Relaxed point defects in InAlN2 (Pna21)

Each is one defect in a periodic cell, named by the atoms that it adds and removes. Nearby atoms may have rearranged, and its site needn't be the most stable one. Unless it was free, the lattice is the bulk crystal's, which may come from another functional.

One interstitial C atom (Al16CIn16N32, atomic moments summing to 1.3 μB), loosely relaxed in r2SCAN:
65
Lattice="-5.714 -6.6458 5.3594 5.714 -6.6458 5.3594 -5.714 6.6458 5.3594" pbc="T T T"
N -2.225 2.315 2.185
In -0.509 -0.923 2.695
N -0.237 -4.028 4.488
N -3.136 0.655 4.587
N -3.458 -2.355 4.806
N -0.576 -1.042 4.873
In -2.286 -4.147 5.123
In -5.178 -5.862 5.35
In -5.152 0.772 5.34
In 0.555 -5.837 5.351
In 3.404 -4.186 5.372
Al -5.275 -2.505 5.351
Al 0.495 -2.529 5.361
Al -2.4 -0.886 5.365
In -2.31 2.483 5.357
Al -5.246 4.127 5.351
C -1.86 -4.444 7.219
N -5.454 -2.62 7.235
N 0.484 -2.634 7.246
N -2.483 -0.689 7.245
N -5.334 3.966 7.217
N 3.258 -7.373 7.264
N -2.558 -7.345 7.272
N -5.2 -5.757 7.528
N 0.756 -5.755 7.517
N -5.079 0.936 7.508
N -7.958 2.321 7.484
N -2.238 2.322 7.527
In -3.354 -9.2 8.036
In 2.32 -9.165 7.956
In -0.535 -7.432 8.022
Al -6.127 -4.186 8.048
N -2.865 -4.193 8.033
Al -0.12 -4.198 8.032
In -0.487 -0.883 8.031
Al -3.256 0.834 8.043
Al -6.109 2.454 7.982
Al 2.529 -5.866 8.067
In -6.271 -0.79 8.052
Al -3.458 -5.962 8.151
In -3.573 -2.247 8.151
N -0.319 -10.688 9.945
N -0.274 -4.05 9.902
N -6.02 -4.018 9.931
N -8.917 0.645 9.877
N -3.157 0.65 9.919
N -3.242 -6.071 10
N -3.403 -9.045 10.205
N -0.585 -7.638 10.191
N -9.13 -2.362 10.222
N -6.313 -0.975 10.235
N -0.577 -1.024 10.198
N -3.476 -2.312 10.314
In -2.342 -4.178 10.577
Al -2.399 -7.539 10.741
In -5.227 -5.858 10.745
Al -8.139 -0.828 10.746
Al -5.299 -2.494 10.769
Al -2.384 -0.846 10.755
N -2.504 -7.34 12.602
N -5.419 -2.644 12.635
N -5.13 -5.688 12.899
In -3.266 -9.152 13.416
Al -3.3 -5.83 13.36
Al -6.146 -4.18 13.427

One interstitial C atom (Al16CIn16N32, charge +1, atomic moments summing to 0.7 μB), loosely relaxed in r2SCAN:
65
Lattice="-5.714 -6.6458 5.3594 5.714 -6.6458 5.3594 -5.714 6.6458 5.3594" pbc="T T T"
N -2.244 2.318 2.178
In -0.528 -0.927 2.696
N -0.233 -4.033 4.499
N -3.142 0.652 4.58
N -3.456 -2.358 4.814
N -0.577 -1.039 4.871
In -2.289 -4.145 5.048
In -5.186 -5.864 5.347
In 0.565 -5.849 5.339
In 3.4 -4.18 5.364
Al -5.276 -2.512 5.354
Al 0.496 -2.524 5.352
Al -2.399 -0.881 5.363
In -5.145 0.76 5.356
In -2.314 2.48 5.35
Al -5.241 4.132 5.361
C -1.841 -4.328 7.237
N -5.445 -2.633 7.24
N 0.455 -2.642 7.241
N -2.482 -0.691 7.244
N -5.326 3.973 7.226
N 3.243 -7.374 7.253
N -2.527 -7.305 7.264
N -5.209 -5.755 7.529
N 0.724 -5.768 7.514
N -5.078 0.931 7.516
N -7.953 2.322 7.51
N -2.238 2.331 7.523
In -3.344 -9.19 8.028
In 2.317 -9.16 7.961
In -0.514 -7.471 8.04
N -2.844 -4.221 7.97
In -0.488 -0.875 8.037
In -6.283 -0.788 8.047
Al -3.253 0.842 8.042
Al -6.094 2.455 7.989
Al 2.515 -5.87 8.06
Al -6.147 -4.19 8.051
Al -0.055 -4.2 8.083
Al -3.508 -6.024 8.172
In -3.606 -2.203 8.158
N -0.319 -10.689 9.943
N -0.274 -4.056 9.926
N -6.024 -4.025 9.928
N -8.913 0.646 9.89
N -3.152 0.646 9.916
N -3.238 -6.045 9.997
N -3.404 -9.032 10.195
N -0.585 -7.643 10.201
N -9.13 -2.359 10.222
N -6.304 -0.984 10.226
N -0.574 -1.027 10.199
N -3.46 -2.337 10.284
In -2.326 -4.181 10.631
Al -2.4 -7.532 10.738
Al -2.379 -0.851 10.747
Al -8.128 -0.834 10.736
In -5.236 -5.856 10.754
Al -5.297 -2.506 10.759
N -2.515 -7.341 12.599
N -5.408 -2.657 12.625
N -5.13 -5.692 12.904
In -3.274 -9.147 13.413
Al -3.305 -5.833 13.366
Al -6.145 -4.184 13.425

One interstitial C atom (Al16CIn16N32, charge +3, atomic moments summing to 0.6 μB), loosely relaxed in r2SCAN:
65
Lattice="-5.714 -6.6458 5.3594 5.714 -6.6458 5.3594 -5.714 6.6458 5.3594" pbc="T T T"
N -2.272 2.38 2.179
In -0.495 -0.9 2.696
Al -2.962 0.813 2.8
N -0.319 -4.012 4.574
N -3.192 0.696 4.597
N -3.47 -2.315 4.837
N -0.605 -1.001 4.859
In -2.355 -4.087 5.143
In 0.517 -5.872 5.204
In -5.192 -5.828 5.334
In 3.391 -4.155 5.356
Al -5.267 -2.522 5.392
Al 0.434 -2.497 5.393
Al -2.412 -0.846 5.383
In -5.189 0.813 5.37
In -2.323 2.536 5.399
Al -5.236 4.188 5.415
N -2.253 -6.772 7.06
C -1.468 -5.654 7.225
N 3.187 -7.341 7.251
N -5.344 -2.687 7.257
N 0.376 -2.59 7.28
N -2.495 -0.717 7.261
N -5.314 3.991 7.28
N -0.11 -5.7 7.409
N -5.206 -5.696 7.517
N -2.161 -4.438 7.471
N -5.096 0.958 7.54
N -2.233 2.266 7.535
N -7.949 2.358 7.545
In 2.334 -9.156 8.009
In -6.224 -0.837 7.968
Al -6.117 2.472 8.043
In -3.348 -9.255 8.127
Al -3.506 -5.786 8.145
Al -6.158 -4.16 8.067
In -3.427 -2.412 8.077
In -0.507 -0.794 8.071
Al -3.282 0.802 8.055
In -0.628 -7.845 8.182
Al -0.375 -3.958 8.175
N -0.331 -10.655 9.923
N -3.209 -5.968 9.943
N -6.056 -4.038 9.929
N -8.92 0.722 9.885
N -3.18 0.668 9.95
N -0.303 -3.987 9.993
N -6.281 -1.018 10.143
N -3.428 -2.373 10.213
N -0.582 -0.986 10.242
N -3.459 -9.018 10.289
N -0.592 -7.636 10.286
N -9.129 -2.296 10.269
Al -8.082 -0.776 10.589
Al -2.442 -7.499 10.75
In -5.229 -5.845 10.744
In -2.325 -4.159 10.748
Al -5.274 -2.52 10.693
Al -2.401 -0.848 10.729
N -2.504 -7.32 12.614
N -5.344 -2.732 12.564
N -5.1 -5.7 12.887
In -3.346 -9.1 13.423
Al -3.285 -5.804 13.375
Al -6.133 -4.229 13.406

One interstitial Fe atom (Al16FeIn16N32, charge +2, atomic moments summing to 3.7 μB), loosely relaxed in r2SCAN:
65
Lattice="-5.714 -6.6458 5.3594 5.714 -6.6458 5.3594 -5.714 6.6458 5.3594" pbc="T T T"
In -0.496 -0.839 2.661
N -0.278 -4.045 4.534
N -3.211 0.736 4.548
N -3.445 -2.337 4.845
N -0.603 -1.007 4.864
In -2.351 -4.232 5.076
In 0.541 -5.858 5.34
In 3.384 -4.158 5.324
Al 0.5 -2.509 5.272
Al -2.454 -0.769 5.252
In -5.188 -5.799 5.416
Al -5.281 -2.49 5.361
In -5.19 0.794 5.365
In -2.336 2.514 5.356
Al -5.26 4.148 5.381
Fe -1.6 -2.535 6.852
N -2.523 -7.306 7.233
N -5.459 -2.633 7.241
N 0.302 -2.648 7.232
N -2.489 -0.751 7.217
N 3.218 -7.324 7.278
N -5.352 4 7.25
N 0.611 -5.707 7.518
N 3.424 -4.298 7.502
N -2.243 -4.234 7.492
N -5.102 0.94 7.52
N -2.255 2.32 7.528
N -5.12 -5.649 7.567
N -7.96 2.342 7.574
In -3.351 -9.149 8.006
In 2.319 -9.131 7.994
In -0.539 -7.471 8.046
Al -3.292 -5.798 8.038
Al 2.428 -5.807 8.033
In -6.3 -0.795 8.024
Al -3.286 0.817 8.036
Al -6.103 2.471 8.019
Al -0.353 -4.258 8.133
Al -6.199 -4.164 8.052
In -0.436 -0.654 8.184
In -3.661 -2.465 8.265
N -0.325 -10.665 9.933
N -3.176 -5.942 9.912
N -6.055 -4 9.927
N -8.959 0.62 9.885
N -3.172 0.648 9.91
N -0.328 -4.024 9.966
N -3.417 -8.992 10.181
N -0.591 -7.627 10.21
N -9.17 -2.353 10.192
N -6.32 -0.983 10.201
N -3.471 -2.35 10.342
N -0.581 -0.975 10.273
Al -2.413 -7.477 10.701
In -5.192 -5.824 10.676
Al -8.141 -0.85 10.717
In -2.322 -4.161 10.752
Al -5.328 -2.49 10.779
Al -2.408 -0.829 10.769
N -2.561 -7.333 12.575
N -5.403 -2.623 12.638
N -5.107 -5.616 12.846
In -3.353 -9.147 13.385
Al -3.307 -5.818 13.367
Al -6.153 -4.141 13.414

One interstitial Fe atom (Al16FeIn16N32, charge +4, atomic moments summing to 3.7 μB), loosely relaxed in r2SCAN:
65
Lattice="-5.714 -6.6458 5.3594 5.714 -6.6458 5.3594 -5.714 6.6458 5.3594" pbc="T T T"
In -0.512 -0.849 2.656
N -3.247 0.771 4.549
N -0.296 -4.029 4.58
N -0.637 -1.056 4.93
In -2.375 -4.366 4.955
N -3.329 -2.374 4.973
Al 0.57 -2.504 5.229
Al -2.48 -0.687 5.247
In 3.416 -4.157 5.318
In 0.551 -5.875 5.356
In -5.219 -5.819 5.432
Al -5.258 -2.499 5.408
In -5.222 0.827 5.374
In -2.331 2.52 5.372
Al -5.277 4.147 5.387
Fe -1.591 -2.513 6.532
N -2.511 -7.286 7.229
N 0.177 -2.621 7.19
N -2.461 -0.795 7.236
N 3.202 -7.32 7.304
N -5.437 -2.634 7.27
N -5.354 4.001 7.267
N -2.212 -4.091 7.402
N 0.591 -5.675 7.518
N 3.418 -4.286 7.499
N -5.103 0.944 7.54
N -2.245 2.316 7.538
N -5.133 -5.652 7.588
N -7.969 2.325 7.632
In -3.334 -9.148 7.985
In 2.328 -9.13 8.009
Al -3.313 -5.817 8.04
Al 2.407 -5.785 8.032
In -6.293 -0.802 8.035
Al -6.1 2.474 8.032
In -0.523 -7.464 8.051
Al -6.199 -4.153 8.071
Al -0.383 -4.235 8.126
Al -3.289 0.831 8.059
In -0.461 -0.648 8.203
In -3.616 -2.453 8.251
N -0.279 -10.661 9.939
N -3.154 -5.931 9.906
N -6.059 -4.008 9.944
N -9.017 0.535 9.86
N -3.167 0.655 9.925
N -0.367 -4.005 9.956
N -3.381 -8.989 10.159
N -0.547 -7.631 10.218
N -9.186 -2.373 10.195
N -6.325 -0.986 10.206
N -3.468 -2.35 10.333
N -0.599 -0.983 10.281
Al -2.377 -7.481 10.686
In -5.179 -5.816 10.684
Al -8.143 -0.879 10.718
In -2.339 -4.145 10.788
Al -5.32 -2.491 10.781
Al -2.419 -0.832 10.783
N -2.563 -7.353 12.558
N -5.382 -2.618 12.654
N -5.122 -5.634 12.835
Al -3.335 -5.858 13.346
In -3.327 -9.146 13.403
Al -6.139 -4.141 13.418

One interstitial Fe atom (Al16FeIn16N32, atomic moments summing to 1.9 μB), loosely relaxed in r2SCAN:
65
Lattice="-5.714 -6.6458 5.3594 5.714 -6.6458 5.3594 -5.714 6.6458 5.3594" pbc="T T T"
N -2.277 2.326 2.151
In -0.484 -0.831 2.637
N -0.312 -4.034 4.519
N -3.185 0.699 4.541
N -3.505 -2.334 4.767
N -0.569 -0.989 4.809
In 0.519 -5.832 5.346
In 3.363 -4.16 5.339
In -2.344 -4.141 5.261
Al -5.298 -2.484 5.35
Al 0.462 -2.516 5.309
Al -2.427 -0.839 5.277
In -5.163 -5.776 5.406
In -5.165 0.786 5.356
In -2.346 2.494 5.353
Al -5.256 4.146 5.367
Fe -1.613 -2.391 7.087
N -2.538 -7.347 7.233
N 0.398 -2.768 7.187
N -5.488 -2.637 7.235
N -2.54 -0.634 7.164
N -5.358 3.99 7.234
N 3.228 -7.336 7.26
N 0.635 -5.753 7.522
N -2.156 -4.394 7.484
N -5.123 0.964 7.516
N -7.963 2.348 7.512
N -2.267 2.341 7.528
N -5.098 -5.637 7.558
In -3.374 -9.157 8.021
In 2.314 -9.147 7.967
In -0.55 -7.471 8.044
Al -3.263 -5.813 8.033
Al 2.44 -5.834 8.033
In -6.285 -0.791 8.024
Al -3.299 0.827 8.024
Al -6.138 2.481 8.016
Al -0.35 -4.267 8.077
Al -6.194 -4.171 8.05
In -3.647 -2.502 8.235
In -0.434 -0.645 8.192
N -0.353 -10.661 9.932
N -3.189 -5.955 9.918
N -6.061 -4.001 9.927
N -0.295 -4.035 9.94
N -8.918 0.678 9.904
N -3.189 0.656 9.909
N -3.432 -8.994 10.188
N -0.612 -7.62 10.215
N -9.159 -2.347 10.192
N -6.323 -0.977 10.2
N -0.561 -0.948 10.313
N -3.493 -2.35 10.358
Al -2.43 -7.478 10.716
In -5.198 -5.832 10.687
In -2.305 -4.156 10.693
Al -8.144 -0.835 10.715
Al -5.335 -2.488 10.774
Al -2.414 -0.831 10.753
N -2.556 -7.324 12.593
N -5.429 -2.628 12.629
N -5.09 -5.598 12.866
In -3.371 -9.16 13.376
Al -3.284 -5.791 13.386
Al -6.167 -4.139 13.414

One interstitial Fe atom (Al16FeIn16N32, charge +1, atomic moments summing to 2.8 μB), loosely relaxed in r2SCAN:
65
Lattice="-5.714 -6.6458 5.3594 5.714 -6.6458 5.3594 -5.714 6.6458 5.3594" pbc="T T T"
N -2.282 2.345 2.147
In -0.477 -0.837 2.653
N -0.28 -4.031 4.527
N -3.189 0.723 4.551
N -3.482 -2.315 4.783
N -0.581 -0.995 4.828
In -2.349 -4.187 5.126
In 0.536 -5.843 5.341
In 3.374 -4.158 5.331
Al -5.288 -2.48 5.348
Al 0.465 -2.503 5.322
Al -2.423 -0.799 5.26
In -5.182 -5.795 5.398
In -5.172 0.787 5.358
In -2.338 2.511 5.358
Al -5.254 4.146 5.369
Fe -1.758 -2.584 7.02
N -2.534 -7.341 7.237
N -5.485 -2.618 7.235
N 0.315 -2.649 7.241
N -2.444 -0.686 7.183
N -5.351 3.995 7.235
N 3.243 -7.321 7.269
N 0.648 -5.726 7.516
N -2.151 -4.385 7.463
N -5.099 0.946 7.518
N -7.956 2.346 7.549
N -2.259 2.332 7.529
N -5.108 -5.641 7.552
In -3.364 -9.16 8.026
In 2.315 -9.125 7.963
In -0.545 -7.46 8.043
Al -3.277 -5.812 8.027
Al 2.452 -5.818 8.039
Al -6.193 -4.163 8.044
In -6.311 -0.78 8.025
Al -3.273 0.815 8.021
Al -6.107 2.477 8.018
Al -0.327 -4.263 8.105
In -0.425 -0.694 8.147
In -3.714 -2.435 8.315
N -0.338 -10.663 9.936
N -3.185 -5.946 9.91
N -6.055 -3.994 9.923
N -8.942 0.644 9.888
N -3.174 0.647 9.903
N -0.305 -4.035 9.954
N -3.435 -8.994 10.2
N -0.606 -7.618 10.209
N -9.161 -2.349 10.19
N -6.323 -0.974 10.203
N -0.571 -0.973 10.261
N -3.488 -2.342 10.395
Al -2.426 -7.477 10.706
In -5.195 -5.823 10.68
In -2.308 -4.16 10.721
Al -8.145 -0.841 10.719
Al -5.345 -2.486 10.792
Al -2.398 -0.824 10.766
N -2.567 -7.326 12.58
N -5.426 -2.623 12.642
N -5.104 -5.612 12.854
In -3.366 -9.15 13.38
Al -3.302 -5.803 13.371
Al -6.16 -4.144 13.418

One interstitial Fe atom (Al16FeIn16N32, charge +3, atomic moments summing to 4.6 μB), loosely relaxed in r2SCAN:
65
Lattice="-5.714 -6.6458 5.3594 5.714 -6.6458 5.3594 -5.714 6.6458 5.3594" pbc="T T T"
In -0.5 -0.842 2.656
N -0.315 -4.017 4.59
N -3.237 0.759 4.55
N -3.395 -2.354 4.887
N -0.617 -1.024 4.889
In -2.399 -4.314 5.031
Al -2.469 -0.729 5.21
In 0.539 -5.861 5.349
In 3.402 -4.159 5.322
Al 0.551 -2.492 5.259
In -5.211 -5.811 5.433
Al -5.27 -2.491 5.378
In -5.213 0.819 5.375
In -2.329 2.518 5.364
Al -5.269 4.144 5.389
Fe -1.593 -2.483 6.653
N -2.516 -7.296 7.232
N -5.449 -2.637 7.249
N 0.266 -2.617 7.227
N -2.46 -0.809 7.242
N 3.209 -7.322 7.291
N -5.353 3.996 7.266
N 0.597 -5.685 7.517
N 3.421 -4.294 7.499
N -2.246 -4.172 7.451
N -5.101 0.947 7.543
N -2.246 2.305 7.531
N -5.122 -5.65 7.583
N -7.963 2.332 7.607
In -3.336 -9.152 7.99
In 2.322 -9.132 7.996
In -0.53 -7.462 8.05
Al -3.289 -5.794 8.036
Al 2.413 -5.793 8.028
In -6.294 -0.802 8.029
Al -6.109 2.477 8.043
Al -6.204 -4.162 8.057
Al -0.376 -4.236 8.119
Al -3.286 0.818 8.051
In -0.409 -0.651 8.203
In -3.644 -2.51 8.26
N -0.3 -10.664 9.935
N -3.164 -5.937 9.91
N -6.056 -3.999 9.931
N -8.998 0.564 9.87
N -3.174 0.651 9.919
N -0.351 -4.01 9.955
N -3.391 -8.993 10.164
N -0.566 -7.624 10.215
N -9.178 -2.367 10.2
N -6.322 -0.981 10.203
N -3.469 -2.354 10.336
N -0.591 -0.982 10.281
Al -2.392 -7.478 10.694
In -5.183 -5.815 10.672
Al -8.142 -0.87 10.72
In -2.327 -4.157 10.775
Al -5.325 -2.487 10.779
Al -2.417 -0.832 10.775
N -2.556 -7.346 12.567
N -5.395 -2.618 12.644
N -5.107 -5.62 12.834
In -3.348 -9.15 13.394
Al -3.313 -5.841 13.354
Al -6.144 -4.141 13.414

One interstitial P atom (Al16In16N32P, charge -3), loosely relaxed in r2SCAN:
65
Lattice="-5.714 -6.6458 5.3594 5.714 -6.6458 5.3594 -5.714 6.6458 5.3594" pbc="T T T"
N -2.172 2.392 2.17
In -0.459 -0.805 2.67
N -0.354 -4.016 4.544
N -3.114 0.722 4.584
N -0.594 -0.994 4.836
N -3.41 -2.379 4.905
In -5.159 0.833 5.338
In 0.447 -5.887 5.377
In -5.179 -5.831 5.38
In 3.366 -4.155 5.366
Al -5.246 -2.53 5.44
Al 0.399 -2.514 5.364
Al -2.408 -0.831 5.365
In -2.305 2.542 5.365
Al -5.291 4.143 5.361
In -2.316 -4.186 5.463
N -2.964 -7.3 7.059
P -1.381 -6.503 7.217
N 0.242 -2.608 7.232
N -2.515 -0.573 7.227
N -5.39 3.986 7.239
N 3.286 -7.298 7.254
N -5.353 -2.641 7.283
N 0.891 -5.302 7.437
N -5.152 -5.61 7.545
N -5.109 0.999 7.519
N -7.956 2.299 7.483
N -2.256 2.389 7.559
N -2.412 -4.05 7.658
In -6.3 -0.823 7.894
In 2.444 -9.187 8.043
In -3.385 -9.135 8.048
Al -0.5 -4.182 8.034
Al -6.154 2.471 8.041
Al 2.531 -5.761 8.056
Al -3.36 -5.678 8.103
Al -6.122 -4.116 8.072
In -3.431 -2.303 8.082
In -0.546 -0.828 8.055
Al -3.304 0.889 8.055
In 0.257 -7.62 8.404
N -0.333 -10.654 9.945
N -6.024 -4.034 9.929
N -0.355 -4.013 9.926
N -8.938 0.713 9.873
N -3.205 0.684 9.92
N -3.245 -5.973 9.953
N -6.346 -1.096 10.031
N -9.208 -2.375 10.142
N -3.479 -8.997 10.217
N -0.594 -0.981 10.225
N -3.453 -2.281 10.251
N -0.618 -7.662 10.497
Al -8.178 -0.849 10.576
In -2.364 -4.124 10.658
Al -5.28 -2.507 10.713
Al -2.409 -0.8 10.75
Al -2.464 -7.484 10.755
In -5.236 -5.836 10.752
N -5.258 -2.848 12.538
N -2.64 -7.35 12.619
N -5.157 -5.704 12.911
In -3.464 -9.227 13.34
Al -3.334 -5.806 13.385
Al -6.136 -4.181 13.422

One interstitial P atom (Al16In16N32P, charge -1), loosely relaxed in r2SCAN:
65
Lattice="-5.714 -6.6458 5.3594 5.714 -6.6458 5.3594 -5.714 6.6458 5.3594" pbc="T T T"
N -2.211 2.369 2.164
In -0.514 -0.837 2.721
N -0.224 -3.993 4.438
N -3.121 0.722 4.552
N -3.526 -2.23 4.693
In -2.336 -4.085 4.809
N -0.614 -1.024 4.89
In 0.559 -5.772 5.335
Al -5.304 -2.424 5.322
Al -2.432 -0.835 5.347
In -5.121 0.789 5.349
In -5.129 -5.775 5.387
In 3.409 -4.143 5.365
Al 0.44 -2.514 5.388
In -2.337 2.55 5.356
Al -5.196 4.237 5.391
N -2.599 -7.384 7.208
N 3.271 -7.303 7.222
P -2.508 -3.941 7.15
N -5.515 -2.516 7.217
N -2.512 -0.526 7.207
N -5.343 4.065 7.243
N 0.412 -2.656 7.282
N 0.774 -5.683 7.485
N -5.095 0.995 7.501
N -2.259 2.41 7.531
N -5.165 -5.691 7.575
In 2.283 -9.072 7.862
Al -6.107 2.522 7.931
In -0.59 -7.313 7.999
Al 2.535 -5.805 8.034
Al -6.118 -4.11 8.036
In -0.54 -0.852 8.019
In -6.32 -0.709 8.04
Al -3.274 0.928 8.039
In -3.38 -9.149 8.072
Al -3.37 -5.948 8.148
In -3.605 -2.115 8.132
Al -0.152 -4.202 8.186
N -1.786 -4.987 8.287
N -8.935 0.636 9.796
N -0.322 -10.629 9.936
N -6.051 -3.949 9.918
N -3.157 0.698 9.906
N -3.381 -6.048 10.038
N -0.127 -3.968 10.055
N -3.443 -9.019 10.236
N -0.641 -7.562 10.168
N -9.11 -2.308 10.181
N -6.302 -0.909 10.215
N -0.552 -0.944 10.196
N -3.451 -2.302 10.285
In -2.279 -4.197 10.487
Al -2.459 -7.488 10.732
In -5.32 -5.804 10.746
Al -5.307 -2.443 10.743
Al -8.139 -0.797 10.704
Al -2.36 -0.798 10.724
N -2.549 -7.306 12.579
N -5.456 -2.572 12.603
N -2.266 -4.273 12.84
N -5.182 -5.637 12.89
Al -3.353 -5.8 13.301
In -3.307 -9.125 13.388
Al -6.163 -4.111 13.417

One interstitial P atom (Al16In16N32P, charge +1), loosely relaxed in r2SCAN:
65
Lattice="-5.714 -6.6458 5.3594 5.714 -6.6458 5.3594 -5.714 6.6458 5.3594" pbc="T T T"
N -2.229 2.39 2.186
In -0.424 -0.807 2.703
N -0.263 -4.045 4.471
N -3.141 0.753 4.589
N -3.56 -2.2 4.696
In -2.379 -4.033 4.884
N -0.596 -0.986 4.873
Al 0.374 -2.528 5.332
Al -2.431 -0.801 5.35
In -5.181 -5.795 5.391
In 0.508 -5.82 5.397
In 3.377 -4.137 5.374
Al -5.301 -2.446 5.353
In -5.124 0.733 5.414
In -2.328 2.543 5.407
Al -5.256 4.171 5.39
P -1.762 -3.246 7.128
N -2.525 -0.471 7.207
N -2.558 -7.433 7.286
N 3.347 -7.299 7.264
N 0.007 -2.809 7.251
N -5.402 -2.562 7.26
N -5.369 4.018 7.251
N -5.131 0.962 7.542
N -7.997 2.362 7.542
N 0.817 -5.852 7.559
N -5.048 -5.615 7.556
N -1.807 -4.843 7.561
N -2.268 2.413 7.579
In 2.309 -9.046 7.905
Al -6.133 2.484 7.979
In -3.414 -9.166 8.115
In -0.551 -7.49 8.055
Al -3.244 -5.898 8.084
Al 2.578 -5.831 8.085
Al -6.102 -4.113 8.071
In -6.328 -0.766 8.065
In -0.588 -0.729 8.082
Al -3.308 0.941 8.076
In -3.566 -2.091 8.231
Al -0.135 -4.497 8.273
N -6.052 -3.978 9.947
N -8.928 0.695 9.916
N -3.194 0.697 9.948
N -0.342 -10.642 9.963
N -3.229 -5.947 9.966
N -0.258 -4.061 10.042
N -0.659 -7.605 10.233
N -9.17 -2.315 10.203
N -6.335 -0.953 10.236
N -0.575 -0.973 10.215
N -3.5 -8.996 10.314
N -3.477 -2.286 10.36
In -5.224 -5.808 10.717
In -2.325 -4.132 10.679
Al -2.468 -7.47 10.753
Al -5.326 -2.466 10.772
Al -8.149 -0.803 10.767
Al -2.379 -0.783 10.772
N -2.606 -7.336 12.628
N -5.416 -2.64 12.622
N -5.152 -5.652 12.893
In -3.352 -9.151 13.434
Al -3.347 -5.798 13.391
Al -6.162 -4.133 13.441

One interstitial P atom (Al16In16N32P, charge +3), loosely relaxed in r2SCAN:
65
Lattice="-5.714 -6.6458 5.3594 5.714 -6.6458 5.3594 -5.714 6.6458 5.3594" pbc="T T T"
N -2.241 2.371 2.252
In -0.519 -0.86 2.774
N -0.379 -3.996 4.603
N -3.224 0.69 4.626
N -3.777 -2.215 4.877
N -0.685 -1.016 4.929
In 0.613 -5.777 5.293
Al 0.404 -2.488 5.423
Al -2.497 -0.816 5.447
In -5.214 0.831 5.399
In -2.378 2.499 5.4
Al -5.284 4.13 5.424
In -5.113 -6.02 5.462
In -2.252 -4.381 5.493
In 3.385 -4.098 5.465
P -4.63 -3.38 5.87
N -2.699 -7.308 7.201
N 3.214 -7.302 7.324
N -5.269 -2.739 7.278
N 0.338 -2.591 7.296
N -2.548 -0.727 7.324
N -5.386 3.992 7.301
N 0.304 -9.16 7.548
N 0.668 -5.537 7.47
N -7.957 2.289 7.548
N -5.193 -5.691 7.608
N -5.105 0.952 7.594
N -2.24 2.342 7.6
N -2.21 -4.357 7.677
In -0.731 -7.042 7.759
In 2.501 -9.185 7.884
In -6.214 -0.844 8.042
In -3.392 -9.159 8.082
Al -3.39 -5.807 8.129
Al 2.434 -5.786 8.103
Al -0.377 -4.092 8.117
In -0.527 -0.818 8.074
Al -3.271 0.826 8.096
Al -6.145 2.471 8.08
Al -6.18 -4.206 8.186
In -3.259 -2.511 8.252
Al 0.233 -8.746 9.435
N -8.91 0.606 9.904
N -0.768 -7.374 9.955
N -3.325 -5.961 9.989
N -0.339 -4.007 9.988
N -3.094 0.718 9.974
N -0.22 -10.478 10.088
N -6.062 -3.968 10.053
N -3.475 -9.006 10.248
N -9.189 -2.383 10.23
N -0.602 -1.01 10.247
N -6.29 -0.964 10.294
N -3.455 -2.347 10.405
Al -2.486 -7.462 10.714
In -2.324 -4.228 10.723
Al -8.167 -0.899 10.702
In -5.282 -5.851 10.774
Al -2.39 -0.808 10.809
Al -5.295 -2.465 10.864
N -2.472 -7.358 12.604
N -5.111 -5.667 12.95
In -3.385 -9.137 13.421
Al -3.275 -5.853 13.408
Al -6.156 -4.225 13.409

One interstitial P atom (Al16In16N32P, charge +5), loosely relaxed in r2SCAN:
65
Lattice="-5.714 -6.6458 5.3594 5.714 -6.6458 5.3594 -5.714 6.6458 5.3594" pbc="T T T"
N -2.022 2.342 2.21
In -0.469 -1.008 2.293
Al -1.251 0.825 3.943
N -0.316 -3.912 4.518
N -3.023 0.771 4.5
N -0.595 -0.752 4.707
N -3.461 -2.319 4.853
In -5.17 -5.757 5.247
In 0.497 -5.766 5.282
In -2.296 -4.09 5.331
In 3.381 -4.11 5.26
Al -5.272 -2.471 5.309
Al 0.453 -2.41 5.317
In -5.181 0.866 5.314
Al -5.224 4.166 5.277
Al -2.468 -0.874 5.424
In -2.46 2.735 5.488
N -2.574 -7.27 7.228
N 0.336 -2.558 7.197
N -5.234 3.912 7.154
N 3.201 -7.29 7.259
N -5.43 -2.728 7.285
N -2.509 -0.665 7.261
N 0.58 -5.609 7.46
N -2.264 -4.244 7.497
N -5.089 0.97 7.484
N -7.945 2.407 7.507
N -2.248 2.38 7.548
N -5.255 -5.479 7.59
Al 2.328 -5.797 7.933
P -6.104 -4.057 7.931
In 2.308 -9.143 8.021
In -0.536 -7.432 7.975
Al -3.259 -5.729 8.045
Al -0.435 -4.1 7.988
In -3.318 -2.477 8.044
In -6.242 -0.751 8.034
Al -3.286 0.86 8.042
Al -6.117 2.486 8.011
In -3.326 -9.084 8.099
In -0.523 -0.791 8.082
N -6.111 -4.106 9.691
N -0.342 -10.612 9.917
N -3.086 -5.904 9.897
N -0.272 -3.981 9.859
N -3.198 0.728 9.928
N -8.88 0.761 9.943
N -9.152 -2.241 10.101
N -0.519 -7.586 10.177
N -3.453 -2.329 10.189
N -6.311 -0.966 10.182
N -3.418 -8.919 10.251
N -0.586 -0.944 10.299
Al -2.325 -7.432 10.706
In -2.241 -4.072 10.699
Al -5.255 -2.43 10.689
Al -8.131 -0.76 10.705
Al -2.454 -0.794 10.701
In -4.864 -5.84 10.925
N -5.4 -2.632 12.542
N -2.483 -7.259 12.577
N -5.089 -5.638 12.979
In -3.374 -9.041 13.314
Al -3.226 -5.747 13.437
Al -6.143 -4.117 13.402
